Relaxed point defects in ZnGa2Se4 (I-4)

Each is one defect in a periodic cell, named by the atoms that it adds and removes. Nearby atoms may have rearranged, and its site needn't be the most stable one. Unless it was free, the lattice is the bulk crystal's, which may come from another functional.

Zn in place of one Se atom (Ga16Se31Zn9, charge +4), relaxed in r2SCAN+rVV10:
56
Lattice="-11.0549 0 0 0 -11.0549 0 -5.5275 -5.5275 10.8676" pbc="T T T"
Se -1.497 -6.794 1.338
Se -6.871 -1.424 1.274
Se -7.062 -6.795 1.449
Se -4.02 -9.737 1.464
Se -9.562 -4.218 1.459
Se -4.043 -4.233 1.454
Se -1.552 -1.296 1.458
Ga -5.473 -8.215 2.593
Ga -11.15 -2.83 2.592
Ga -5.469 -2.833 2.775
Zn -8.046 -11.327 2.952
Ga -11.473 -7.913 3.075
Se -4.121 -6.776 3.945
Se -4.118 -12.298 3.958
Se -12.567 -9.775 3.952
Se -9.654 -6.742 3.965
Se -12.539 -4.211 3.969
Se -7.007 -4.236 3.953
Se -9.775 -12.443 4.085
Se -6.928 -9.582 4.078
Zn -2.791 -13.778 5.41
Zn -2.85 -8.245 5.43
Ga -5.556 -5.506 5.415
Ga -5.501 -11.087 5.49
Ga -11.12 -10.925 5.511
Zn -8.431 -8.167 5.523
Ga -11.093 -5.424 5.466
Zn -8.232 -2.827 5.495
Se -12.364 -6.95 6.847
Se -4.287 -4.035 6.848
Se -12.366 -12.463 6.861
Se -6.831 -12.482 6.902
Se -9.804 -9.557 6.932
Se -4.307 -9.549 6.884
Se -6.826 -6.946 6.875
Se -9.801 -4.016 6.911
Ga -13.871 -5.494 8.036
Ga -13.845 -10.991 8.065
Ga -8.316 -5.497 8.097
Ga -8.309 -11.033 8.157
Se -15.278 -12.514 9.339
Se -12.356 -15.171 9.356
Se -6.86 -15.062 9.37
Se -9.764 -12.502 9.403
Se -12.401 -9.557 9.369
Se -6.872 -9.55 9.405
Se -15.243 -6.987 9.357
Se -9.739 -6.993 9.36
Ga -13.452 -13.459 10.465
Zn -5.905 -5.856 10.516
Zn -10.918 -16.509 10.79
Ga -8.334 -13.821 10.825
Zn -16.543 -10.997 10.811
Zn -11.051 -10.988 10.833
Ga -13.906 -8.361 10.78
Ga -8.352 -8.302 10.842

Zn in place of one Se atom (Ga16Se31Zn9, charge -2), loosely relaxed in r2SCAN+rVV10:
56
Lattice="-11.0549 0 0 0 -11.0549 0 -5.5275 -5.5275 10.8676" pbc="T T T"
Ga -2.668 -8.298 0.043
Zn -11.053 -5.616 0.04
Ga -2.814 -2.802 0
Zn -10.896 -0.236 0.099
Ga -8.221 -8.513 0.236
Se -4.091 -9.698 1.438
Se -9.612 -4.133 1.43
Se -1.6 -1.358 1.439
Se -7.058 -1.25 1.382
Zn -9.465 -10.115 1.492
Se -1.378 -6.954 1.533
Se -6.931 -6.748 1.465
Se -4.083 -4.212 1.47
Ga -10.818 -8.553 2.717
Ga -5.515 -8.198 2.7
Ga -11.111 -2.709 2.686
Ga -5.577 -2.723 2.665
Se -9.685 -12.275 3.98
Se -4.13 -12.323 3.953
Se -6.985 -9.676 3.97
Se -4.074 -6.798 4.047
Se -9.636 -6.729 4.032
Se -12.478 -4.192 4.021
Se -6.99 -4.186 3.977
Se -12.602 -9.746 4.077
Zn -8.318 -13.77 5.417
Zn -2.79 -13.782 5.424
Ga -5.557 -11.035 5.409
Zn -8.328 -8.198 5.428
Ga -5.54 -5.479 5.431
Ga -11.152 -11.01 5.458
Zn -13.844 -8.293 5.517
Ga -11.019 -5.477 5.471
Se -12.371 -12.496 6.916
Se -6.816 -12.495 6.875
Se -9.75 -9.612 6.875
Se -4.291 -9.648 6.925
Se -12.332 -6.933 6.883
Se -6.819 -6.927 6.892
Se -4.24 -4.061 6.884
Se -9.737 -4.025 6.927
Ga -8.284 -11.053 8.141
Ga -13.873 -11.099 8.215
Ga -13.793 -5.501 8.162
Ga -8.263 -5.477 8.187
Se -15.254 -7.116 9.214
Se -12.308 -15.067 9.286
Se -9.662 -12.535 9.445
Se -12.382 -9.595 9.413
Se -9.727 -6.992 9.404
Se -6.787 -15.201 9.518
Se -15.184 -12.582 9.536
Se -6.865 -9.621 9.466
Zn -11.073 -16.517 10.78
Zn -11.027 -11.061 10.848
Ga -13.855 -8.258 10.794

Zn in place of one Se atom (Ga16Se31Zn9, charge -4), relaxed in r2SCAN+rVV10:
56
Lattice="-11.0549 0 0 0 -11.0549 0 -5.5275 -5.5275 10.8676" pbc="T T T"
Ga -2.695 -8.277 0.033
Zn -11.044 -5.579 0.019
Zn -5.402 -5.507 0.025
Ga -2.786 -2.941 0.038
Ga -8.37 -2.54 0.016
Zn -10.988 -11.06 0.061
Ga -8.344 -8.472 0.113
Zn -9.307 -10.191 1.412
Se -4.122 -9.674 1.431
Se -6.953 -6.748 1.389
Se -3.684 -4.603 1.448
Se -9.625 -4.093 1.435
Se -1.602 -1.371 1.396
Se -7.461 -0.817 1.448
Se -1.217 -7.093 1.495
Ga -5.54 -2.781 2.201
Ga -10.664 -8.743 2.685
Ga -5.569 -8.18 2.685
Ga -11.144 -2.702 2.697
Se -4.149 -12.365 3.948
Se -12.557 -9.773 4.034
Se -6.96 -9.669 4.021
Se -9.655 -6.763 4.004
Se -6.94 -4.2 3.966
Se -9.703 -12.356 4.061
Se -4.128 -6.8 4.057
Se -12.509 -4.168 4.055
Zn -2.823 -13.705 5.449
Ga -5.464 -11.044 5.397
Zn -13.819 -8.289 5.446
Zn -8.332 -8.187 5.427
Ga -11.034 -5.492 5.436
Zn -8.259 -2.812 5.409
Ga -11.146 -11.02 5.469
Ga -5.614 -5.47 5.451
Se -6.804 -12.49 6.843
Se -9.749 -9.613 6.882
Se -4.239 -9.577 6.905
Se -6.867 -6.955 6.945
Se -12.341 -6.946 6.861
Se -9.764 -4.064 6.906
Se -4.243 -4.072 6.885
Se -12.367 -12.434 6.972
Ga -8.262 -11.075 8.117
Ga -13.815 -5.511 8.148
Ga -13.807 -10.942 8.247
Ga -8.383 -5.552 8.219
Se -12.326 -15.054 9.234
Se -15.314 -7.053 9.227
Se -6.898 -15.184 9.435
Se -9.669 -12.555 9.39
Se -15.173 -12.466 9.446
Se -6.814 -9.621 9.378
Se -12.365 -9.477 9.566
Se -9.79 -7.024 9.558
Zn -11.223 -16.493 10.858

Zn in place of one Se atom (Ga16Se31Zn9, charge +1, atomic moments summing to 0.6 μB), loosely relaxed in r2SCAN+rVV10:
56
Lattice="-11.0549 0 0 0 -11.0549 0 -5.5275 -5.5275 10.8676" pbc="T T T"
Zn -11.045 -5.609 0.043
Ga -2.73 -8.281 0.066
Ga -8.282 -8.541 0.172
Se -7.016 -6.847 1.447
Se -4.131 -4.149 1.449
Se -1.513 -1.274 1.439
Se -7.056 -1.228 1.388
Se -4.068 -9.735 1.46
Se -1.289 -7.046 1.533
Se -9.578 -4.183 1.455
Zn -8.851 -10.148 2.214
Ga -5.491 -8.204 2.673
Ga -11.062 -2.731 2.657
Ga -5.59 -2.706 2.73
Ga -10.848 -8.573 2.775
Se -9.662 -12.234 3.934
Se -12.504 -4.167 3.936
Se -4.135 -12.299 3.965
Se -6.977 -9.632 4.01
Se -9.625 -6.807 3.984
Se -4.074 -6.785 3.994
Se -7.005 -4.206 3.965
Se -12.55 -9.789 4.051
Zn -8.292 -13.768 5.4
Zn -2.779 -13.777 5.41
Ga -11.087 -5.507 5.375
Ga -5.53 -5.487 5.414
Ga -5.549 -11.067 5.457
Ga -11.123 -11.02 5.502
Zn -2.795 -8.283 5.462
Zn -8.351 -8.191 5.505
Se -9.808 -4.032 6.825
Se -12.346 -12.531 6.918
Se -6.84 -12.491 6.889
Se -9.769 -9.605 6.918
Se -4.259 -9.642 6.92
Se -12.334 -6.952 6.856
Se -6.8 -6.929 6.898
Se -4.246 -4.043 6.864
Ga -13.772 -5.464 8.079
Ga -8.323 -5.474 8.079
Ga -13.859 -11.135 8.208
Ga -8.295 -11.043 8.182
Se -12.345 -15.069 9.357
Se -6.873 -15.067 9.378
Se -12.414 -9.585 9.402
Se -15.192 -6.978 9.356
Se -9.721 -6.967 9.38
Se -15.222 -12.631 9.541
Se -9.695 -12.52 9.476
Se -6.851 -9.611 9.491
Zn -5.804 -5.797 10.543
Zn -11.032 -16.523 10.787
Ga -13.84 -8.303 10.849
Zn -11.091 -11.055 10.857
Ga -8.339 -8.29 10.854

Zn in place of one Se atom (Ga16Se31Zn9, charge +3, atomic moments summing to 0.5 μB), relaxed in r2SCAN+rVV10:
56
Lattice="-11.0549 0 0 0 -11.0549 0 -5.5275 -5.5275 10.8676" pbc="T T T"
Se -6.877 -1.393 1.273
Se -1.458 -6.834 1.391
Se -9.581 -4.208 1.443
Se -4.066 -4.215 1.431
Se -1.543 -1.283 1.444
Se -4.036 -9.717 1.453
Se -7.052 -6.795 1.453
Ga -5.48 -8.189 2.599
Ga -11.147 -2.818 2.592
Ga -11.1 -8.162 2.761
Ga -5.475 -2.812 2.773
Zn -8.111 -11.223 2.874
Se -12.486 -9.734 3.915
Se -4.105 -12.292 3.951
Se -4.099 -6.776 3.952
Se -9.604 -6.741 3.952
Se -12.542 -4.208 3.951
Se -6.997 -4.215 3.969
Se -9.761 -12.427 4.068
Se -6.906 -9.587 4.087
Zn -2.782 -13.777 5.408
Zn -2.78 -8.247 5.393
Ga -11.098 -5.482 5.406
Ga -5.539 -5.506 5.415
Ga -5.488 -11.092 5.494
Ga -11.14 -10.932 5.494
Zn -8.417 -8.164 5.515
Zn -8.248 -2.813 5.502
Se -4.269 -4.036 6.848
Se -12.356 -12.476 6.869
Se -6.84 -12.473 6.902
Se -9.803 -9.563 6.914
Se -4.239 -9.577 6.863
Se -12.356 -6.943 6.853
Se -6.819 -6.939 6.88
Se -9.832 -4.047 6.883
Ga -13.842 -11.048 8.128
Ga -13.831 -5.47 8.067
Ga -8.323 -5.491 8.091
Ga -8.314 -11.018 8.161
Se -12.466 -15.061 9.434
Se -6.871 -15.054 9.363
Se -15.318 -12.506 9.387
Se -9.753 -12.503 9.404
Se -12.406 -9.563 9.377
Se -6.886 -9.522 9.4
Se -15.238 -6.975 9.356
Se -9.758 -6.956 9.368
Zn -5.853 -5.797 10.545
Zn -10.969 -16.434 10.75
Ga -8.318 -13.795 10.838
Zn -11.085 -11.027 10.831
Zn -5.547 -11.002 10.809
Ga -13.904 -8.351 10.784
Ga -8.366 -8.276 10.835
Ga -13.871 -13.736 10.862

Zn in place of one Se atom (Ga16Se31Zn9, charge -1, atomic moments summing to 0.6 μB), loosely relaxed in r2SCAN+rVV10:
56
Lattice="-11.0549 0 0 0 -11.0549 0 -5.5275 -5.5275 10.8676" pbc="T T T"
Zn -11.038 -5.647 0.044
Zn -5.514 -5.523 0.005
Ga -2.767 -2.779 0
Zn -11 -0.098 0.01
Ga -8.193 -8.558 0.079
Ga -2.706 -8.281 0.063
Se -6.972 -6.833 1.416
Se -9.588 -4.186 1.444
Se -7.035 -1.263 1.385
Se -1.518 -1.325 1.446
Zn -9.488 -9.932 1.548
Se -4.07 -9.725 1.453
Se -1.395 -6.949 1.546
Se -4.077 -4.174 1.467
Ga -5.52 -8.226 2.691
Ga -11.076 -2.746 2.688
Ga -5.572 -2.721 2.69
Ga -10.965 -8.555 2.803
Se -9.68 -12.267 3.952
Se -4.138 -12.32 3.977
Se -6.992 -9.68 3.974
Se -9.671 -6.789 4.02
Se -4.087 -6.803 4.018
Se -12.481 -4.194 4.009
Se -6.988 -4.209 3.962
Se -12.647 -9.778 4.121
Zn -8.297 -13.762 5.386
Zn -2.786 -13.784 5.427
Ga -5.565 -11.023 5.428
Zn -8.331 -8.212 5.444
Ga -5.535 -5.493 5.425
Ga -11.135 -11.025 5.47
Zn -2.828 -8.274 5.528
Ga -11.032 -5.489 5.46
Se -12.359 -12.512 6.919
Se -6.815 -12.498 6.872
Se -9.756 -9.616 6.891
Se -12.328 -6.957 6.884
Se -6.807 -6.941 6.893
Se -4.236 -4.071 6.882
Se -9.718 -4.029 6.886
Se -4.298 -9.632 6.952
Ga -13.774 -5.504 8.135
Ga -13.856 -11.095 8.2
Ga -8.283 -11.059 8.151
Ga -8.258 -5.483 8.162
Se -12.252 -15.089 9.255
Se -15.233 -7.025 9.332
Se -12.384 -9.589 9.415
Se -9.694 -6.99 9.405
Se -6.812 -15.127 9.479
Se -15.177 -12.598 9.503
Se -9.678 -12.521 9.46
Se -6.846 -9.641 9.479
Zn -11.044 -16.537 10.793
Ga -13.835 -8.29 10.833

Ga in place of one Se atom (Ga17Se31Zn8, charge +1), relaxed in r2SCAN+rVV10:
56
Lattice="-11.0549 0 0 0 -11.0549 0 -5.5275 -5.5275 10.8676" pbc="T T T"
Ga -8.102 -8.505 0.045
Zn -11.03 -5.646 0.044
Ga -2.741 -8.29 0.059
Se -4.09 -9.734 1.449
Se -6.982 -6.789 1.404
Se -4.082 -4.183 1.441
Se -7.025 -1.279 1.394
Se -1.517 -1.288 1.441
Se -1.318 -7.044 1.532
Se -9.59 -4.195 1.452
Ga -8.969 -9.714 2.07
Ga -5.484 -8.168 2.647
Ga -11.059 -2.737 2.675
Ga -5.568 -2.748 2.693
Ga -10.974 -8.532 2.927
Se -4.146 -12.312 3.944
Se -9.658 -12.245 3.926
Se -7.041 -9.584 3.932
Se -12.524 -4.163 3.945
Se -6.994 -4.23 3.944
Se -9.673 -6.764 4.027
Se -4.071 -6.786 4.007
Se -12.623 -9.82 4.095
Zn -8.29 -13.777 5.355
Zn -2.791 -13.772 5.414
Ga -5.582 -11.082 5.406
Ga -11.111 -5.457 5.419
Ga -5.534 -5.489 5.418
Ga -11.119 -11.049 5.487
Zn -2.829 -8.29 5.495
Zn -8.368 -8.168 5.504
Se -9.773 -4.004 6.826
Se -12.356 -12.533 6.917
Se -6.845 -12.494 6.857
Se -4.32 -9.652 6.905
Se -9.774 -9.614 6.899
Se -12.347 -6.951 6.859
Se -6.8 -6.936 6.899
Se -4.254 -4.044 6.87
Ga -13.778 -5.463 8.084
Ga -8.319 -5.471 8.074
Ga -13.882 -11.13 8.176
Ga -8.288 -11.044 8.159
Se -12.247 -15.103 9.274
Se -6.868 -15.067 9.378
Se -12.432 -9.576 9.362
Se -15.178 -6.975 9.376
Se -9.696 -6.99 9.371
Se -15.187 -12.654 9.528
Se -9.689 -12.515 9.457
Se -6.829 -9.64 9.481
Zn -5.846 -5.838 10.514
Zn -11.056 -11.004 10.81
Ga -8.312 -8.313 10.843
Zn -11.038 -5.525 10.79
Ga -13.823 -8.318 10.861

Ga in place of one Se atom (Ga17Se31Zn8, charge +3), relaxed in r2SCAN+rVV10:
56
Lattice="-11.0549 0 0 0 -11.0549 0 -5.5275 -5.5275 10.8676" pbc="T T T"
Se -1.459 -6.841 1.365
Se -6.982 -1.336 1.38
Se -4.038 -9.748 1.478
Se -7.037 -6.82 1.471
Se -9.557 -4.212 1.462
Se -4.09 -4.186 1.47
Se -1.515 -1.311 1.479
Ga -8.802 -10.538 2.13
Ga -5.502 -8.267 2.674
Ga -11.08 -2.792 2.666
Ga -5.537 -2.772 2.779
Ga -11.37 -8.009 3.034
Se -9.648 -12.344 3.988
Se -4.117 -12.311 3.971
Se -12.537 -9.8 3.971
Se -6.99 -9.692 3.994
Se -9.62 -6.777 3.981
Se -4.107 -6.801 3.961
Se -12.506 -4.21 3.976
Se -7 -4.236 3.983
Zn -2.786 -13.791 5.415
Zn -2.816 -8.267 5.438
Ga -5.539 -5.519 5.426
Zn -8.239 -13.821 5.467
Ga -5.55 -11.09 5.45
Ga -11.064 -11.01 5.476
Zn -8.345 -8.245 5.488
Ga -11.074 -5.456 5.46
Se -12.348 -12.49 6.866
Se -6.819 -12.49 6.921
Se -9.784 -9.589 6.91
Se -4.298 -9.576 6.866
Se -12.341 -6.967 6.859
Se -6.813 -6.963 6.882
Se -4.264 -4.056 6.863
Se -9.779 -4.035 6.896
Ga -13.836 -11.017 8.07
Ga -13.844 -5.513 8.06
Ga -8.297 -5.511 8.115
Ga -8.305 -11.043 8.168
Se -12.332 -15.183 9.377
Se -6.844 -15.082 9.404
Se -15.256 -12.535 9.378
Se -9.749 -12.513 9.43
Se -12.402 -9.575 9.381
Se -6.869 -9.565 9.428
Se -15.227 -6.996 9.385
Se -9.723 -6.998 9.385
Ga -13.51 -13.573 10.577
Zn -5.79 -5.79 10.626
Zn -16.534 -11.008 10.832
Ga -13.847 -8.333 10.828
Ga -8.332 -13.844 10.852
Zn -11.055 -11.005 10.85
Ga -8.333 -8.301 10.865
Zn -10.967 -5.532 10.855

Ga in place of one Se atom (Ga17Se31Zn8, charge -1), relaxed in r2SCAN+rVV10:
56
Lattice="-11.0549 0 0 0 -11.0549 0 -5.5275 -5.5275 10.8676" pbc="T T T"
Ga -2.684 -8.305 0.048
Zn -11.039 -5.596 0.032
Zn -10.994 -0.24 0.015
Ga -8.185 -8.411 0.136
Ga -9.726 -9.817 1.309
Se -9.584 -4.178 1.45
Se -1.557 -1.384 1.439
Se -7.029 -1.285 1.392
Se -4.057 -9.723 1.461
Se -1.411 -6.906 1.521
Se -6.928 -6.795 1.464
Se -4.086 -4.212 1.466
Ga -5.493 -8.233 2.719
Ga -11.09 -2.757 2.699
Ga -5.566 -2.74 2.684
Ga -10.935 -8.412 2.817
Se -9.677 -12.285 3.957
Se -4.123 -12.333 3.964
Se -6.981 -9.698 3.965
Se -4.072 -6.797 4.045
Se -12.488 -4.218 4.019
Se -6.977 -4.205 3.983
Se -12.578 -9.717 4.099
Se -9.632 -6.751 4.054
Zn -8.311 -13.773 5.401
Zn -2.784 -13.793 5.43
Ga -5.556 -11.045 5.412
Zn -8.307 -8.24 5.444
Ga -5.53 -5.488 5.448
Ga -11.121 -11.029 5.457
Zn -13.851 -8.264 5.543
Ga -11.04 -5.481 5.487
Se -12.353 -12.508 6.907
Se -6.812 -12.508 6.871
Se -9.746 -9.629 6.886
Se -4.288 -9.648 6.919
Se -12.326 -6.935 6.918
Se -6.811 -6.944 6.897
Se -4.231 -4.064 6.901
Se -9.743 -4.026 6.91
Ga -8.275 -11.072 8.146
Ga -13.847 -11.087 8.182
Ga -13.794 -5.497 8.184
Ga -8.279 -5.492 8.162
Se -12.295 -15.074 9.338
Se -15.236 -7.108 9.281
Se -9.665 -12.549 9.445
Se -12.365 -9.609 9.41
Se -9.721 -6.998 9.405
Se -6.814 -15.18 9.48
Se -15.184 -12.563 9.499
Se -6.856 -9.624 9.453
Zn -11.043 -16.544 10.817
Zn -11.019 -11.076 10.848
Ga -13.822 -8.302 10.821
Ga -8.33 -8.341 10.859

Ga in place of one Se atom (Ga17Se31Zn8, charge -3), relaxed in r2SCAN+rVV10:
56
Lattice="-11.0549 0 0 0 -11.0549 0 -5.5275 -5.5275 10.8676" pbc="T T T"
Ga -2.709 -8.264 0.02
Zn -5.481 -5.527 0
Ga -2.77 -2.824 0.024
Zn -10.839 -11.009 0.177
Ga -8.432 -8.52 0.205
Se -4.099 -9.694 1.425
Se -6.975 -6.785 1.391
Se -9.608 -4.161 1.427
Se -1.52 -1.352 1.419
Se -1.455 -6.865 1.492
Se -3.96 -4.317 1.485
Se -7.045 -1.263 1.47
Ga -9.228 -10.192 1.738
Ga -10.812 -8.53 2.518
Ga -5.501 -2.787 2.637
Ga -5.6 -8.238 2.663
Ga -11.108 -2.75 2.699
Se -7.072 -9.755 3.896
Se -9.678 -12.378 4.047
Se -4.141 -12.326 3.971
Se -12.543 -9.728 4.013
Se -4.133 -6.85 4.022
Se -9.674 -6.744 3.991
Se -12.507 -4.201 4.038
Se -6.969 -4.206 3.989
Zn -2.801 -13.749 5.439
Ga -11.146 -11.016 5.427
Ga -5.556 -10.957 5.415
Zn -8.348 -8.22 5.358
Ga -5.554 -5.516 5.437
Zn -8.283 -13.822 5.47
Zn -13.822 -8.304 5.468
Ga -11.03 -5.496 5.46
Se -9.747 -9.624 6.85
Se -12.366 -12.465 6.919
Se -6.793 -12.492 6.882
Se -4.228 -9.592 6.93
Se -6.851 -6.965 6.88
Se -12.345 -6.944 6.877
Se -9.75 -4.069 6.935
Se -4.238 -4.09 6.879
Ga -8.281 -11.066 8.121
Ga -13.824 -11.009 8.229
Ga -13.798 -5.517 8.174
Ga -8.288 -5.511 8.212
Se -12.366 -15.07 9.338
Se -15.27 -7.031 9.337
Se -9.697 -12.529 9.406
Se -6.859 -9.595 9.406
Se -6.816 -15.171 9.505
Se -15.185 -12.503 9.478
Se -12.325 -9.525 9.464
Se -9.735 -7.02 9.463
Zn -11.112 -16.529 10.811
Ga -13.839 -8.235 10.844
Zn -5.547 -11.111 10.862

Ga in place of one Se atom (Ga17Se31Zn8, charge +2, atomic moments summing to 0.6 μB), relaxed in r2SCAN+rVV10:
56
Lattice="-11.0549 0 0 0 -11.0549 0 -5.5275 -5.5275 10.8676" pbc="T T T"
Ga -8.14 -8.403 0.029
Ga -2.748 -8.303 0.039
Zn -11.032 -5.583 0.034
Se -4.129 -4.157 1.449
Se -1.53 -1.277 1.431
Se -7.055 -1.236 1.382
Se -4.06 -9.737 1.47
Se -1.299 -7.041 1.493
Se -7.017 -6.813 1.453
Se -9.575 -4.183 1.458
Ga -8.839 -10.057 2.184
Ga -11.072 -2.727 2.639
Ga -5.472 -8.192 2.657
Ga -5.588 -2.714 2.728
Ga -10.961 -8.48 2.87
Se -4.135 -12.299 3.95
Se -9.66 -12.224 3.914
Se -12.51 -4.162 3.923
Se -6.99 -9.603 3.994
Se -9.625 -6.797 3.989
Se -4.075 -6.779 3.989
Se -7.008 -4.207 3.96
Se -12.567 -9.813 4.052
Zn -8.294 -13.768 5.386
Zn -2.783 -13.776 5.401
Ga -5.558 -11.1 5.444
Ga -11.108 -5.489 5.379
Ga -5.539 -5.486 5.414
Ga -11.108 -11.026 5.504
Zn -2.81 -8.279 5.462
Zn -8.36 -8.181 5.528
Se -12.336 -6.957 6.847
Se -9.814 -4.026 6.814
Se -12.345 -12.534 6.907
Se -6.848 -12.503 6.883
Se -9.777 -9.601 6.917
Se -4.287 -9.641 6.895
Se -6.799 -6.928 6.902
Se -4.253 -4.038 6.857
Ga -13.793 -5.475 8.056
Ga -8.338 -5.478 8.071
Ga -13.854 -11.113 8.166
Ga -8.298 -11.048 8.171
Se -12.304 -15.116 9.336
Se -15.194 -6.981 9.348
Se -6.878 -15.071 9.358
Se -12.423 -9.573 9.382
Se -9.726 -6.984 9.37
Se -15.217 -12.624 9.515
Se -9.707 -12.517 9.467
Se -6.853 -9.617 9.475
Zn -5.86 -5.844 10.493
Zn -11.079 -11.019 10.83
Ga -13.848 -8.307 10.84
Ga -8.34 -8.304 10.845
Zn -11.003 -5.503 10.812

Ga in place of one Zn atom (Ga17Se32Zn7, charge +1), relaxed in r2SCAN+rVV10:
56
Lattice="-11.0549 0 0 0 -11.0549 0 -5.5275 -5.5275 10.8676" pbc="T T T"
Zn -5.527 -11.048 0.002
Ga -2.785 -8.271 0.037
Zn -5.528 -5.521 0
Ga -8.275 -2.779 0.038
Se -9.597 -9.754 1.432
Se -7.011 -6.853 1.448
Se -1.456 -1.313 1.434
Se -4.047 -9.742 1.461
Se -1.473 -6.84 1.457
Se -9.572 -4.223 1.46
Se -4.038 -4.202 1.455
Se -7 -1.314 1.454
Ga -11.091 -8.29 2.737
Ga -5.534 -8.296 2.713
Ga -11.015 -2.774 2.736
Ga -5.529 -2.766 2.715
Se -9.617 -12.337 3.997
Se -4.096 -12.348 3.982
Se -12.502 -9.771 3.995
Se -6.967 -9.76 3.986
Se -9.632 -6.833 3.983
Se -4.101 -6.816 3.972
Se -12.486 -4.214 3.986
Se -6.967 -4.234 3.978
Zn -13.816 -13.802 5.438
Zn -8.276 -13.815 5.432
Ga -5.529 -11.057 5.435
Zn -8.294 -8.298 5.435
Zn -2.78 -8.284 5.425
Ga -11.058 -5.527 5.436
Ga -5.528 -5.524 5.422
Ga -11.059 -11.054 5.452
Se -12.334 -12.506 6.899
Se -6.807 -12.504 6.893
Se -9.773 -9.605 6.891
Se -4.243 -9.607 6.882
Se -12.35 -6.974 6.887
Se -6.796 -6.985 6.877
Se -9.755 -4.086 6.884
Se -4.253 -4.071 6.878
Ga -13.822 -11.055 8.132
Ga -8.292 -11.055 8.131
Ga -8.297 -5.565 8.108
Ga -13.811 -5.495 8.108
Se -12.383 -15.114 9.412
Se -6.855 -15.127 9.434
Se -15.259 -12.518 9.417
Se -9.719 -12.526 9.421
Se -12.401 -9.575 9.419
Se -6.859 -9.586 9.414
Se -15.263 -6.976 9.435
Se -9.735 -6.988 9.414
Ga -13.803 -13.8 10.837
Ga -8.313 -8.308 10.834
Zn -5.528 -11.05 10.865
Ga -5.533 -5.529 10.861

Ga in place of one Zn atom (Ga17Se32Zn7, charge -1), relaxed in r2SCAN+rVV10:
56
Lattice="-11.0549 0 0 0 -11.0549 0 -5.5275 -5.5275 10.8676" pbc="T T T"
Ga -8.312 -8.21 0.024
Ga -2.868 -2.793 0.046
Ga -10.762 -0.468 0.306
Se -4.068 -9.714 1.436
Se -1.494 -6.804 1.431
Se -9.627 -4.118 1.38
Se -7.046 -1.318 1.386
Se -6.983 -6.815 1.462
Se -4.125 -4.27 1.462
Se -9.506 -9.537 1.57
Se -1.817 -1.411 1.668
Ga -5.544 -8.295 2.72
Ga -11.042 -8.166 2.734
Ga -11.162 -2.761 2.689
Ga -5.569 -2.76 2.667
Se -9.68 -12.35 3.95
Se -4.128 -12.354 3.948
Se -6.955 -9.776 4
Se -12.486 -9.68 3.971
Se -4.12 -6.811 4
Se -9.575 -6.746 3.996
Se -12.456 -4.286 4.033
Se -6.999 -4.194 3.988
Zn -8.323 -13.774 5.436
Ga -11.076 -11.027 5.4
Zn -8.292 -8.288 5.401
Ga -5.553 -5.495 5.427
Zn -2.772 -2.767 5.371
Ga -5.515 -11.091 5.459
Zn -13.805 -8.24 5.46
Ga -10.958 -5.485 5.49
Se -12.358 -12.489 6.835
Se -6.85 -12.505 6.919
Se -9.774 -9.609 6.859
Se -4.231 -9.612 6.866
Se -6.832 -6.953 6.865
Se -12.27 -6.939 6.866
Se -4.241 -4.053 6.855
Se -9.716 -4.036 6.962
Ga -13.808 -11.045 8.123
Ga -8.309 -11.044 8.142
Ga -13.781 -5.504 8.064
Ga -8.239 -5.505 8.214
Se -15.121 -7.196 9.036
Se -12.442 -15.076 9.428
Se -9.679 -12.567 9.409
Se -15.269 -12.486 9.403
Se -12.322 -9.663 9.411
Se -6.915 -9.533 9.427
Se -9.753 -6.979 9.42
Se -6.749 -15.287 9.595
Ga -13.807 -8.283 10.734
Zn -11.079 -16.547 10.848
Zn -5.552 -11.014 10.836
Ga -8.212 -13.865 10.851
Zn -11.026 -11.145 10.855
